Relaxed surfaces of In2SbAs (P-4m2)

Miller indices refer to the conventional cell with roughly a = 4.5 Å, c = 6.4 Å. A slab's termination, or an adsorbate's site, needn't be the most stable one. Unless it was free, the lattice is the bulk crystal's, which may come from another functional.

A (100) slab with InSb beyond the crystal's formula (As2In5Sb3), relaxed in r2SCAN+rVV10:
10
Lattice="4.4563 0 0 0 6.3086 0 0 0 23.2526" pbc="T T F"
Sb 0 6.238 6.812
In 2.228 1.306 7.767
In 0 4.804 9.265
As 2.228 3.315 9.438
Sb 0 0.086 11.626
In 2.228 1.811 11.626
As 2.228 3.315 13.815
In 0 4.804 13.987
In 2.228 1.306 15.485
Sb 0 6.238 16.44

A (100) slab with In2 beyond the crystal's formula (As6In14Sb6), relaxed in r2SCAN+rVV10:
26
Lattice="4.4563 0 0 0 12.6172 0 0 0 27.7089" pbc="T T F"
Sb 0 6.256 6.846
In 2.228 7.593 7.856
In 2.228 0.623 8.313
In 0 4.662 9.208
In 0 11.265 9.165
As 2.228 3.165 9.37
As 2.228 9.687 9.444
Sb 0 6.399 11.499
Sb 0 0.148 11.624
In 2.228 8.113 11.633
In 2.228 1.89 11.71
As 2.228 3.406 13.854
In 0 4.875 13.854
As 2.228 9.568 13.854
In 0 11.05 13.854
In 2.228 1.89 15.999
Sb 0 0.148 16.085
In 2.228 8.113 16.076
Sb 0 6.399 16.21
As 2.228 3.165 18.339
As 2.228 9.687 18.264
In 0 4.662 18.501
In 0 11.265 18.544
In 2.228 0.623 19.396
In 2.228 7.593 19.852
Sb 0 6.256 20.863

A (100) slab with In4Sb2 beyond the crystal's formula (As4In12Sb6), relaxed in r2SCAN+rVV10:
22
Lattice="4.4563 0 0 0 12.6172 0 0 0 27.7089" pbc="T T F"
In 0 3.319 8.023
Sb 0 12.609 9
Sb 0 6.347 9.117
In 2.228 1.686 9.495
In 2.228 7.724 10.07
In 0 11.284 11.48
As 2.228 3.335 11.623
In 0 4.829 11.575
As 2.228 9.764 11.677
Sb 0 0.199 13.854
In 2.228 1.903 13.854
Sb 0 6.512 13.854
In 2.228 8.242 13.854
As 2.228 9.764 16.032
As 2.228 3.335 16.086
In 0 4.829 16.134
In 0 11.284 16.229
In 2.228 7.724 17.639
In 2.228 1.686 18.214
Sb 0 6.347 18.592
Sb 0 12.609 18.709
In 0 3.319 19.686
